Relaxed point defects in Zr5Ga5In7Sn3 (I4/m)

Each is one defect in a periodic cell, named by the atoms that it adds and removes. Nearby atoms may have rearranged, and its site needn't be the most stable one. Unless it was free, the lattice is the bulk crystal's, which may come from another functional.

One interstitial H atom (Ga10HIn14Sn6Zr10), relaxed in r2SCAN with the lattice free:
41
Lattice="-9.2675 0.0223 -0.0016 0.0223 -9.3046 0.005 4.6242 4.6364 9.7331" pbc="T T T"
In -4.608 -9.285 0.017
In -0.891 -7.415 0.015
Sn -3.696 -6.485 0.07
In -1.856 -0.934 0.057
Zr -5.528 -7.432 2.441
Ga 0.947 -6.526 2.397
Zr -1.836 -5.538 2.442
Zr -7.395 -3.738 2.422
Ga -0.927 -2.773 2.375
Ga -6.502 -0.909 2.357
Zr -0.004 0.022 2.367
Ga -2.768 0.949 2.418
Zr -3.734 -1.843 2.456
Ga -4.624 -4.632 2.646
In 0.936 -1.817 4.673
In -1.837 -0.93 4.838
In 1.827 0.945 4.836
In -0.95 1.868 4.818
In -3.68 -6.487 4.906
In -6.464 -5.583 4.894
Sn 0.023 -4.635 4.868
In -2.786 -3.688 4.902
In -5.587 -2.792 4.911
Sn -4.641 0.01 4.864
H 1.211 -2.408 6.871
Ga -0.034 0.037 7.118
Ga -1.853 -5.568 7.341
Zr -4.61 -4.641 7.346
Zr -0.829 -2.772 7.269
Ga -3.705 -1.865 7.343
Zr 2.713 -0.958 7.267
Zr -2.797 0.925 7.286
Ga -5.581 1.883 7.345
Zr 0.883 2.784 7.294
Ga 1.962 -3.896 7.524
In -2.746 -3.732 9.708
Sn -1.854 -0.934 9.726
In 4.621 -0.013 9.71
Sn 1.838 0.928 9.73
Sn -0.937 1.859 9.728
In -3.731 2.782 9.724
